Relaxed point defects in Y4C7 (P21/c)

Each is one defect in a periodic cell, named by the atoms that it adds and removes. Nearby atoms may have rearranged, and its site needn't be the most stable one. Unless it was free, the lattice is the bulk crystal's, which may come from another functional.

One interstitial He atom (C56HeY32), relaxed in r2SCAN with the lattice free:
89
Lattice="5.7956 0.0026 6.2704 9.0742 0.0095 -6.274 0.8889 13.7143 25.0823" pbc="T T T"
Y 9.283 0.747 -1.618
Y 5.457 0.757 -1.635
C 9.372 3.005 -0.453
C 3.715 0.002 -0.017
Y 11.116 2.207 1.002
Y 7.367 2.259 1.036
C 13.097 1.424 2.685
C 8.486 3.894 2.66
C 1.978 1.424 2.833
C 5.711 1.443 2.826
C 9.424 1.438 2.822
C 5.279 2.697 2.846
C 9.007 2.697 2.841
C 12.735 2.695 2.776
Y 6.563 4.629 4.138
Y 10.288 4.633 4.134
Y 3.882 0.75 4.632
Y 7.582 0.759 4.64
He 13.234 2.161 4.911
C 3.951 2.969 5.786
C 7.657 2.974 5.79
C 11.28 3.003 5.856
C 8.603 5.427 5.942
C 4.467 4.168 5.968
C 8.179 4.171 5.965
C 11.87 4.171 5.99
Y 5.735 2.233 7.268
Y 9.43 2.243 7.293
Y 6.788 6.109 7.755
Y 10.498 6.095 7.759
C 3.161 3.898 8.949
C 6.857 3.89 8.923
C 10.559 3.897 8.941
C 7.358 2.687 9.114
C 8.708 6.866 9.39
Y 8.645 4.636 10.411
Y 4.973 4.684 10.405
Y 6.922 7.639 11.029
Y 10.631 7.625 11.024
C 3.27 5.404 12.221
C 10.686 5.428 12.217
C 6.974 5.47 12.211
C 6.59 4.2 12.259
C 5.075 8.3 12.845
C 8.801 8.308 12.843
C 12.517 8.3 12.842
C 9.226 9.563 12.83
Y 5.143 6.099 14.032
Y 8.863 6.106 14.032
Y 7.13 9.099 14.662
Y 10.851 9.109 14.657
C 3.349 6.857 15.667
C 7.071 6.859 15.667
C 10.79 6.873 15.659
C 8.408 11.023 15.961
C 5.203 9.823 16.139
C 8.923 9.823 16.144
C 12.645 9.84 16.136
Y 5.271 7.613 17.298
Y 8.989 7.623 17.301
Y 6.311 11.465 17.792
Y 10.028 11.477 17.796
C 9.97 13.71 18.797
C 7.157 8.288 19.112
C 3.867 9.547 19.095
C 7.585 9.542 19.097
C 11.301 9.555 19.101
C 4.387 10.744 19.274
C 8.103 10.741 19.276
C 11.823 10.753 19.279
Y 8.175 12.948 20.436
Y 11.887 12.955 20.435
Y 5.492 9.096 20.928
Y 9.203 9.092 20.934
C 3.047 11.028 22.235
C 6.763 11.026 22.242
C 10.482 11.025 22.235
C 13.776 12.279 22.245
C 2.615 12.28 22.255
C 6.335 12.281 22.26
C 10.062 12.283 22.259
C 7.28 9.827 22.417
Y 4.668 11.47 24.071
Y 8.385 11.497 24.075
C 12.028 13.712 25.043
C 8.34 13.695 25.125
C 6.464 10.755 25.554
Y 6.539 12.959 26.71
Y 10.232 12.952 26.706

One interstitial N atom (C56NY32), relaxed in r2SCAN with the lattice free:
89
Lattice="5.8157 0.025 6.2964 9.0553 0.017 -6.2531 0.995 13.7465 25.1393" pbc="T T T"
Y 5.498 0.788 -1.621
Y 9.229 0.781 -1.595
C 9.289 2.992 -0.448
C 3.718 0.02 0.013
C 11.154 0.041 0.035
Y 7.376 2.25 1.047
Y 11.088 2.273 1.051
C 8.464 3.893 2.706
C 9.419 1.443 2.83
C 1.986 1.455 2.834
C 5.707 1.456 2.841
C 13.13 1.52 2.858
C 5.293 2.715 2.86
C 9.011 2.71 2.887
C 12.707 2.776 2.882
Y 10.31 4.703 4.203
Y 3.891 0.783 4.66
Y 7.61 0.802 4.664
C 3.964 2.996 5.823
C 7.692 3.02 5.837
C 11.385 2.983 5.824
C 4.477 4.193 6.006
C 8.21 4.216 5.999
C 11.896 4.188 6.003
C 8.629 5.479 5.967
C 5.813 0.051 6.305
Y 5.767 2.266 7.309
Y 9.484 2.274 7.323
Y 6.818 6.134 7.814
Y 10.515 6.151 7.831
C 6.882 3.942 8.961
C 10.601 3.942 8.973
C 3.136 3.962 8.957
C 7.385 2.737 9.146
C 8.742 6.901 9.452
C 12.418 6.904 9.46
Y 4.964 4.66 10.428
Y 8.68 4.66 10.45
Y 12.392 4.68 10.469
Y 6.982 7.652 11.084
Y 10.677 7.67 11.099
C 3.257 5.428 12.233
C 7.007 5.45 12.225
C 6.578 4.196 12.262
C 10.715 5.478 12.294
C 8.867 8.328 12.942
C 12.583 8.348 12.911
C 5.16 8.359 12.907
C 9.286 9.59 12.911
Y 5.07 6.03 13.946
Y 8.958 6.134 14.036
Y 3.481 9.121 14.736
Y 7.172 9.134 14.692
Y 10.919 9.151 14.737
C 6.716 6.759 15.287
C 10.866 6.925 15.743
C 8.48 11.085 16.031
N 7.536 7.078 16.229
C 5.302 9.832 16.215
C 9.016 9.896 16.207
C 12.709 9.885 16.236
Y 5.296 7.684 17.424
Y 9.192 7.771 17.505
Y 6.403 11.528 17.869
Y 10.117 11.547 17.871
C 7.241 8.36 19.22
C 3.954 9.59 19.16
C 7.675 9.613 19.198
C 11.4 9.637 19.192
C 4.469 10.786 19.344
C 8.2 10.809 19.367
C 11.923 10.839 19.385
Y 8.264 13.021 20.512
Y 11.993 13.012 20.533
Y 5.576 9.152 21.01
C 3.143 11.069 22.308
C 6.868 11.071 22.317
C 10.6 11.059 22.331
C 2.724 12.327 22.325
C 6.449 12.328 22.332
C 10.173 12.313 22.349
C 13.889 12.376 22.381
C 7.374 9.868 22.499
Y 4.766 11.536 24.141
Y 8.484 11.544 24.154
C 8.436 13.757 25.158
C 6.558 10.796 25.629
Y 6.642 13.01 26.798
Y 10.361 13.025 26.807

One interstitial Al atom (AlC56Y32), relaxed in r2SCAN with the lattice free:
89
Lattice="5.7918 0.0128 6.312 9.0656 0.0171 -6.3127 0.9087 13.7196 25.2514" pbc="T T T"
Y 9.271 0.74 -1.613
Y 5.542 0.754 -1.63
C 9.361 2.92 -0.44
Y 7.38 2.201 0.992
Y 11.129 2.197 1.076
C 8.413 3.877 2.619
C 1.969 1.427 2.815
C 5.684 1.439 2.795
C 9.423 1.449 2.832
C 13.091 1.629 2.808
C 5.295 2.706 2.837
C 8.954 2.686 2.802
C 12.671 2.888 2.892
Y 10.018 4.397 4.304
Y 7.624 0.785 4.646
Y 3.883 0.788 4.664
C 7.722 2.988 5.796
C 11.411 3.034 5.85
C 3.93 3.006 5.863
C 11.903 4.26 5.918
C 4.498 4.186 5.964
C 8.542 5.476 6.023
C 8.138 4.211 6.051
C 5.81 0.05 6.309
Y 5.791 2.244 7.302
Y 9.49 2.216 7.332
Y 6.762 6.113 7.794
Y 10.48 6.134 7.803
C 6.888 3.919 8.931
C 10.582 3.926 8.957
C 7.38 2.707 9.143
C 3.072 4.091 9.09
C 8.664 6.862 9.419
C 4.843 6.832 9.55
Al 3.04 6.041 9.91
Y 8.698 4.635 10.378
Y 12.347 4.668 10.445
Y 5.14 4.451 10.517
Y 6.896 7.61 11.082
Y 10.65 7.668 11.084
C 3.172 5.528 12.032
C 6.897 5.41 12.167
C 10.718 5.461 12.196
C 6.606 4.119 12.361
C 8.805 8.26 12.89
C 9.216 9.532 12.881
C 12.518 8.323 12.962
C 5.198 8.304 13.088
Y 8.788 5.966 13.587
Y 5.151 6.099 14.16
Y 7.162 9.004 14.761
Y 10.757 9.036 14.765
Y 3.433 9.132 14.854
C 7.063 6.747 15.763
C 3.374 6.867 15.76
C 8.412 11.083 16.073
C 12.561 9.812 16.245
C 5.279 9.805 16.268
C 8.933 9.882 16.252
Y 5.306 7.623 17.453
Y 9.117 8.12 17.865
Y 6.349 11.491 17.917
Y 10.067 11.604 17.876
C 3.874 9.567 19.229
C 7.13 8.346 19.334
C 7.58 9.599 19.315
C 11.339 9.606 19.27
C 4.414 10.758 19.396
C 8.21 10.751 19.398
C 11.849 10.803 19.407
Y 8.222 13.009 20.573
Y 11.935 12.976 20.584
Y 5.429 9.092 21.093
C 3.041 11.019 22.367
C 6.782 11.047 22.367
C 10.55 11.02 22.401
C 2.703 12.305 22.419
C 6.411 12.321 22.418
C 10.124 12.277 22.43
C 13.829 12.361 22.438
C 7.266 9.834 22.553
Y 4.676 11.494 24.195
Y 8.396 11.496 24.213
C 4.657 13.723 25.243
C 8.353 13.714 25.23
C 12.096 13.727 25.265
C 6.456 10.723 25.706
Y 6.564 12.948 26.879
Y 10.29 12.947 26.893

One interstitial Zn atom (C56Y32Zn), relaxed in r2SCAN with the lattice free:
89
Lattice="5.7967 0.0391 6.3479 9.0423 -0.0014 -6.3197 -0.8934 13.6072 -25.2953" pbc="T T T"
C 8.277 12.159 -28.115
C 6.52 13.603 -25.288
C 10.251 13.59 -25.275
C 8.37 10.655 -24.807
Y 4.734 12.845 -23.654
Y 8.445 12.841 -23.63
Y 1.048 12.878 -23.649
Y 12.184 12.889 -23.623
C 3.35 10.92 -21.789
C 7.044 10.956 -21.816
C 10.755 10.955 -21.805
C 2.957 12.187 -21.769
C 6.659 12.225 -21.781
C 10.369 12.222 -21.767
C 7.534 9.744 -21.638
Y 1.266 11.372 -19.964
Y 8.669 11.423 -19.98
Y 12.358 11.417 -19.952
Y 4.983 11.498 -20.004
C 9.522 8.125 -18.68
C 9.926 9.396 -18.669
C 2.506 9.492 -18.563
C 6.262 9.543 -18.608
C 5.926 8.258 -18.47
C 3.127 10.646 -18.47
C 10.408 10.616 -18.462
C 6.763 10.744 -18.471
Y 0.392 9.011 -16.794
Y 7.889 9.026 -16.838
Y 11.544 9.052 -16.786
Y 4.157 9.087 -16.683
C 7.731 6.757 -15.907
C 4.12 6.82 -15.78
Zn 9.648 6.81 -15.801
C 11.564 6.862 -15.695
C 5.478 10.953 -15.463
C 2.205 9.744 -15.301
C 6.008 9.755 -15.287
C 9.676 9.765 -15.235
Y 2.318 7.554 -14.17
Y 13.435 7.572 -14.173
Y 6.022 7.567 -14.127
Y 9.851 7.96 -13.541
C 6.065 5.383 -12.979
C 9.37 4.224 -12.933
C 9.773 5.495 -12.923
C 4.188 8.237 -12.303
C 4.607 9.497 -12.323
C 7.834 8.285 -12.212
Y 4.231 6.054 -11.155
Y 7.934 6.066 -11.113
Y 11.657 6.086 -11.081
C 4.245 3.866 -9.995
C 8.048 3.877 -9.981
C 11.761 3.875 -9.964
C 8.54 2.665 -9.797
C 6.133 6.801 -9.503
Y 6.095 4.533 -8.599
Y 9.861 4.609 -8.489
Y 13.548 4.606 -8.468
Y 2.364 4.595 -8.445
C 3.49 2.876 -6.811
C 7.126 2.975 -6.813
C 10.925 2.964 -6.795
C 4.327 5.363 -6.812
C 3.991 4.078 -6.674
C 7.747 4.129 -6.719
C 8.215 5.375 -6.722
C 11.443 4.163 -6.611
C 9.044 0.029 -6.327
Y 6.199 5.7 -5.393
Y 5.27 2.123 -5.279
Y 8.986 2.248 -5.318
Y 12.734 2.241 -5.302
C 6.374 3.895 -3.7
C 3.594 1.395 -3.501
C 7.296 1.433 -3.514
C 11.019 1.46 -3.487
C 3.209 2.665 -3.467
C 6.903 2.7 -3.493
C 10.571 2.707 -3.472
Y 1.808 0.78 -1.653
Y 9.205 0.743 -1.633
Y 5.519 0.776 -1.629
Y 12.908 0.77 -1.631
C 5.642 3.044 -0.473
C 3.733 0.018 0.006
Y 7.38 2.237 1.045
C 5.681 1.438 2.832

One interstitial P atom (C56PY32), relaxed in r2SCAN with the lattice free:
89
Lattice="5.7873 -0.0524 6.3612 8.9798 -0.0329 -6.2902 0.9195 13.7229 25.2963" pbc="T T T"
Y 9.187 0.743 -1.593
Y 5.526 0.757 -1.609
C 9.21 2.998 -0.452
C 11.047 0.097 -0.271
C 3.572 0.021 -0.027
P 12.532 0.182 0.73
Y 7.324 2.223 1.018
Y 11.018 2.394 1.016
C 1.906 1.458 2.734
C 8.414 3.841 2.699
C 5.706 1.422 2.812
C 5.237 2.667 2.813
C 9.391 1.395 2.854
C 8.947 2.65 2.879
C 12.586 2.784 3.009
C 13.239 1.728 3.4
Y 6.476 4.559 4.197
Y 10.209 4.596 4.197
Y 3.818 0.908 4.409
Y 7.614 0.754 4.639
C 3.939 3.033 5.745
C 7.517 2.882 5.87
C 11.291 2.917 5.886
C 8.047 4.08 6.039
C 11.812 4.118 6.049
C 4.446 4.223 5.986
C 8.489 5.332 6.004
Y 9.354 2.213 7.32
Y 5.545 2.16 7.439
Y 6.709 6.098 7.84
Y 10.405 5.983 7.856
C 3.071 3.987 8.934
C 10.476 3.799 9.025
C 6.833 3.893 8.985
C 7.315 2.681 9.144
C 12.347 6.743 9.521
C 8.672 6.867 9.517
Y 4.891 4.539 10.501
Y 8.583 4.631 10.53
Y 6.861 7.618 11.116
Y 10.572 7.57 11.145
C 3.251 5.412 12.304
C 6.954 5.438 12.335
C 10.625 5.439 12.34
C 6.516 4.187 12.351
C 5.125 8.266 12.98
C 8.775 8.296 12.972
C 12.498 8.298 13.023
C 9.165 9.561 12.964
Y 5.154 6.014 14.158
Y 8.844 6.089 14.192
Y 3.444 8.882 14.763
Y 7.079 9.044 14.787
Y 10.789 9.055 14.816
C 7.058 6.827 15.839
C 10.758 6.843 15.83
C 8.343 11.039 16.08
C 5.199 9.736 16.317
C 8.853 9.837 16.279
C 12.574 9.809 16.336
Y 5.285 7.528 17.47
Y 8.968 7.56 17.459
Y 9.917 11.447 17.949
Y 6.332 11.509 17.936
C 7.141 8.09 19.337
C 7.556 9.332 19.255
C 11.234 9.502 19.323
C 3.958 9.582 19.312
C 8.102 10.522 19.38
C 11.661 10.738 19.527
C 4.475 10.786 19.506
Y 11.867 12.918 20.707
Y 5.543 9.049 21.137
Y 8.426 12.055 21.117
C 3.08 11.04 22.446
C 2.668 12.308 22.468
C 13.724 12.259 22.464
C 7.432 9.86 22.571
C 10.502 10.895 22.555
C 6.744 10.988 22.573
C 6.309 12.243 22.58
C 10.2 12.193 22.699
Y 4.619 11.502 24.348
Y 8.404 11.424 24.472
C 8.324 13.67 25.387
C 15.242 13.544 25.461
C 6.454 10.755 25.814
Y 6.592 12.933 26.997
Y 10.321 12.939 27.027

One interstitial O atom (C56OY32), relaxed in r2SCAN with the lattice free:
89
Lattice="5.8224 -0.0218 6.3054 9.0637 -0.0146 -6.2608 0.9271 13.6693 25.1376" pbc="T T T"
Y 5.57 0.778 -1.728
Y 9.274 0.738 -1.635
C 9.309 2.944 -0.496
C 3.434 0.101 -0.384
C 7.412 -0.016 -0.009
C 11.139 -0.012 -0.013
C 14.814 -0.02 0.01
Y 7.39 2.229 0.984
Y 11.112 2.228 0.985
C 8.495 3.878 2.652
C 1.979 1.434 2.774
C 9.453 1.428 2.768
C 13.156 1.412 2.828
C 5.748 1.454 2.842
C 5.283 2.691 2.812
C 9.022 2.679 2.809
C 12.727 2.668 2.839
Y 6.572 4.587 4.138
Y 10.286 4.592 4.151
Y 7.609 0.793 4.588
Y 3.933 0.732 4.66
C 11.391 2.899 5.811
C 3.972 2.961 5.776
C 7.676 2.978 5.825
C 8.63 5.427 5.944
C 11.91 4.101 5.986
C 4.484 4.16 5.96
C 8.211 4.167 5.992
Y 9.483 2.142 7.297
Y 5.756 2.225 7.272
Y 10.52 6.048 7.784
Y 6.809 6.066 7.769
C 3.15 3.883 8.924
C 6.871 3.87 8.941
C 10.587 3.87 8.923
C 7.381 2.67 9.107
C 8.738 6.823 9.42
Y 4.953 4.592 10.414
Y 8.678 4.58 10.421
Y 6.956 7.581 11.05
Y 10.669 7.572 11.057
C 3.281 5.367 12.233
C 7.01 5.39 12.244
C 6.58 4.138 12.253
C 10.735 5.392 12.256
C 12.558 8.244 12.887
C 5.128 8.281 12.867
C 8.854 8.258 12.893
C 9.265 9.518 12.869
Y 5.188 6.074 14.071
Y 8.906 6.064 14.073
Y 10.904 9.027 14.706
Y 7.188 9.065 14.706
C 3.399 6.841 15.688
C 7.117 6.821 15.7
C 10.839 6.803 15.718
C 8.47 10.958 16.049
C 5.252 9.795 16.173
C 8.997 9.756 16.194
C 12.716 9.758 16.207
Y 5.32 7.579 17.333
Y 9.047 7.563 17.343
Y 6.356 11.423 17.839
Y 10.067 11.424 17.875
C 3.917 9.514 19.141
C 7.222 8.247 19.157
C 7.646 9.502 19.154
C 11.386 9.509 19.166
C 4.425 10.717 19.325
C 8.15 10.705 19.342
C 11.904 10.71 19.345
Y 8.239 12.904 20.481
Y 11.901 12.908 20.479
Y 5.558 9.046 20.972
Y 9.274 9.037 20.993
C 3.121 10.964 22.279
C 6.831 10.974 22.288
C 10.555 10.97 22.294
C 2.71 12.222 22.308
C 6.403 12.231 22.295
C 10.123 12.224 22.299
C 13.881 12.189 22.423
C 7.345 9.777 22.471
Y 4.712 11.43 24.081
Y 8.453 11.422 24.128
C 6.537 10.712 25.613
O 4.937 13.508 26.032
Y 10.382 12.896 26.771
Y 6.805 12.804 26.926

One interstitial B atom (BC56Y32), relaxed in r2SCAN with the lattice free:
89
Lattice="5.7425 0.0274 6.311 9.003 -0.002 -6.3247 -0.8283 13.6531 -25.2261" pbc="T T T"
C 8.301 12.181 -28.075
C 6.536 13.65 -25.255
C 10.235 13.638 -25.255
C 8.353 10.684 -24.791
Y 1.091 12.923 -23.605
Y 4.756 12.896 -23.62
Y 8.447 12.889 -23.614
Y 12.153 12.909 -23.616
C 3.363 11.01 -21.781
C 7.014 10.966 -21.811
C 10.725 10.974 -21.816
C 6.673 12.249 -21.758
C 10.346 12.246 -21.756
C 2.97 12.275 -21.742
C 7.476 9.741 -21.626
Y 1.288 11.434 -19.953
Y 4.983 11.521 -19.982
Y 8.63 11.48 -19.991
Y 12.305 11.461 -19.975
C 9.504 8.177 -18.723
C 9.893 9.451 -18.715
C 2.514 9.519 -18.567
C 6.257 9.547 -18.615
C 5.926 8.254 -18.512
C 3.119 10.678 -18.467
C 10.367 10.664 -18.473
C 6.747 10.752 -18.455
Y 7.926 9.078 -16.855
Y 0.394 9.028 -16.776
Y 11.444 9.058 -16.836
Y 4.176 9.091 -16.723
C 8.155 6.83 -15.79
B 9.619 6.833 -15.803
C 11.084 6.837 -15.816
C 4.178 6.852 -15.765
C 5.482 10.96 -15.483
C 2.227 9.769 -15.312
C 6.023 9.765 -15.31
C 9.637 9.844 -15.281
Y 2.339 7.589 -14.159
Y 5.977 7.631 -14.077
Y 13.405 7.618 -14.119
Y 9.737 7.918 -13.675
C 6.056 5.425 -12.991
C 9.346 4.216 -12.89
C 9.735 5.49 -12.882
C 4.179 8.243 -12.29
C 4.576 9.517 -12.333
C 7.799 8.294 -12.232
Y 4.259 6.038 -11.204
Y 11.576 6.076 -11.175
Y 7.897 6.079 -11.122
C 4.212 3.904 -9.971
C 8.008 3.9 -9.969
C 11.762 3.926 -9.98
C 8.514 2.693 -9.789
C 6.058 6.817 -9.516
Y 6.059 4.578 -8.558
Y 9.841 4.641 -8.505
Y 13.537 4.636 -8.459
Y 2.31 4.59 -8.426
C 3.488 2.916 -6.826
C 7.116 2.991 -6.814
C 10.886 2.983 -6.815
C 4.309 5.414 -6.769
C 3.978 4.121 -6.666
C 7.721 4.15 -6.714
C 8.179 5.402 -6.738
C 11.402 4.179 -6.637
C 9.003 0.028 -6.351
Y 5.252 2.148 -5.299
Y 8.947 2.235 -5.328
Y 12.675 2.233 -5.32
Y 6.241 5.778 -5.295
C 6.341 3.852 -3.689
C 3.562 1.42 -3.523
C 7.266 1.394 -3.539
C 10.937 1.486 -3.53
C 3.222 2.703 -3.47
C 6.872 2.658 -3.5
C 10.496 2.736 -3.487
Y 9.144 0.745 -1.676
Y 1.788 0.78 -1.667
Y 5.479 0.773 -1.661
Y 12.828 0.785 -1.679
C 5.611 3.032 -0.497
C 3.699 0.019 -0.026
Y 7.348 2.216 1.021
C 5.632 1.45 2.786

One interstitial S atom (C56SY32), relaxed in r2SCAN with the lattice free:
89
Lattice="5.8969 0.0405 6.3427 9.1305 0.0175 -6.2514 -0.9931 13.6236 -25.1944" pbc="T T T"
C 8.275 12.22 -27.975
Y 6.584 11.424 -26.169
C 6.524 13.648 -25.168
C 8.406 10.697 -24.664
Y 0.99 12.892 -23.536
Y 4.725 12.901 -23.529
Y 8.477 12.919 -23.51
Y 12.232 12.945 -23.488
C 3.342 10.981 -21.715
C 7.087 10.986 -21.68
C 10.828 11.007 -21.667
C 2.894 12.233 -21.687
C 6.649 12.237 -21.694
C 10.399 12.26 -21.667
C 7.594 9.783 -21.495
Y 1.225 11.411 -19.892
Y 4.988 11.493 -19.858
Y 8.736 11.454 -19.839
C 9.581 8.292 -18.516
C 2.549 9.539 -18.519
C 10.026 9.542 -18.518
C 6.315 9.563 -18.508
C 5.941 8.293 -18.429
C 10.55 10.738 -18.353
C 3.068 10.751 -18.404
C 6.817 10.769 -18.347
Y 7.873 9.027 -16.695
Y 0.409 9.067 -16.745
Y 4.117 9.068 -16.702
Y 11.691 9.132 -16.686
C 7.57 6.628 -16.265
C 11.612 6.89 -15.648
C 5.455 10.984 -15.393
C 2.195 9.782 -15.23
C 5.947 9.772 -15.218
C 9.805 9.846 -15.203
S 8.078 7.117 -14.688
Y 2.207 7.561 -14.119
Y 5.677 7.588 -14.054
Y 13.672 7.615 -14.021
Y 10.293 7.844 -13.845
C 9.379 4.169 -12.887
C 5.965 5.406 -12.901
C 9.912 5.371 -12.799
C 4.157 8.29 -12.224
C 4.631 9.532 -12.235
C 8.078 8.324 -12.032
Y 0.529 6.045 -11.126
Y 11.699 6.009 -11.114
Y 8.026 6.113 -11.05
Y 4.256 6.093 -11.035
C 11.736 3.847 -9.864
C 4.294 3.891 -9.932
C 8.045 3.88 -9.922
C 8.569 2.683 -9.741
C 6.197 6.85 -9.409
C 9.859 6.844 -9.372
Y 2.37 4.601 -8.443
Y 6.125 4.574 -8.445
Y 9.824 4.59 -8.4
Y 13.541 4.55 -8.366
C 3.489 2.947 -6.777
C 7.246 2.968 -6.754
C 11.009 2.965 -6.74
C 4.471 5.389 -6.675
C 4.028 4.145 -6.632
C 7.752 4.171 -6.571
C 8.187 5.423 -6.569
C 11.47 4.183 -6.548
C 9.131 0.053 -6.261
Y 5.306 2.248 -5.277
Y 1.523 2.26 -5.327
Y 9.064 2.273 -5.261
Y 12.823 2.283 -5.245
C 6.422 3.938 -3.582
C 3.655 1.417 -3.467
C 3.17 2.65 -3.46
C 7.393 1.49 -3.437
C 11.159 1.487 -3.404
C 6.949 2.737 -3.422
C 10.708 2.73 -3.413
Y 1.814 0.775 -1.65
Y 5.563 0.789 -1.613
Y 9.323 0.79 -1.584
Y 13.08 0.809 -1.572
C 5.6 2.991 -0.489
C 3.769 0.023 0.021
C 11.272 0.049 0.061
C 5.79 1.463 2.862
